Relaxed surfaces of MgHf3N4 (Pm-3m)

Miller indices refer to the conventional cell with roughly a = 4.5 Å. A slab's termination, or an adsorbate's site, needn't be the most stable one. Unless it was free, the lattice is the bulk crystal's, which may come from another functional.

A (100) slab with S added as an adsorbate (Hf12Mg4N16S), relaxed in RPBE with the first 16 atoms held:
33
Lattice="4.5379 4.5379 0 -4.5379 4.5379 0 0 0 21.8069" pbc="T T F"
Mg 0 0 6.256
N 0 2.269 6.275
N -2.269 4.538 6.275
Mg 0 4.538 6.256
N 2.269 4.538 6.275
N 0 6.807 6.275
Hf -2.269 2.269 6.36
Hf 2.269 2.269 6.36
N 0 0 8.519
N -2.269 2.269 8.519
Hf 0 2.269 8.519
N 2.269 2.269 8.519
Hf -2.269 4.538 8.519
N 0 4.538 8.519
Hf 2.269 4.538 8.519
Hf 0 6.807 8.519
Mg -0.008 0.008 10.773
Hf -2.211 2.211 10.772
Hf 2.207 2.331 10.757
N -2.247 4.544 10.814
Mg 0.017 4.521 10.822
N -0.006 6.785 10.814
N -0.007 2.271 10.883
N 2.267 4.545 10.883
N -2.361 2.361 12.928
N -4.477 4.477 12.898
Hf -2.302 4.549 12.908
Hf -0.011 6.84 12.908
N 2.244 2.294 13.15
N -0.008 4.546 13.145
Hf -0.048 2.245 13.248
Hf 2.293 4.586 13.248
S -1.155 1.155 15.279

A (100) slab with S added as an adsorbate (Hf12Mg4N16S), relaxed in RPBE with the first 16 atoms held:
33
Lattice="4.5379 4.5379 0 -4.5379 4.5379 0 0 0 21.8069" pbc="T T F"
Mg 0 0 6.256
N 0 2.269 6.275
N -2.269 4.538 6.275
Mg 0 4.538 6.256
N 2.269 4.538 6.275
N 0 6.807 6.275
Hf -2.269 2.269 6.36
Hf 2.269 2.269 6.36
N 0 0 8.519
N -2.269 2.269 8.519
Hf 0 2.269 8.519
N 2.269 2.269 8.519
Hf -2.269 4.538 8.519
N 0 4.538 8.519
Hf 2.269 4.538 8.519
Hf 0 6.807 8.519
N 0 2.269 10.838
Mg 0 4.571 10.813
Hf -2.203 6.807 10.765
N 0 6.807 10.786
Hf 2.202 6.807 10.766
Mg 0 9.043 10.813
N -2.269 4.538 10.866
N 2.269 4.538 10.866
Hf 0 2.269 12.926
Hf -2.269 4.538 12.99
Hf 2.269 4.538 12.99
N -0.001 0.042 13.067
N -2.244 2.269 13.059
N 2.246 2.269 13.065
N -0.001 4.495 13.067
Hf 0.001 6.807 13.491
S 0.028 6.807 15.764
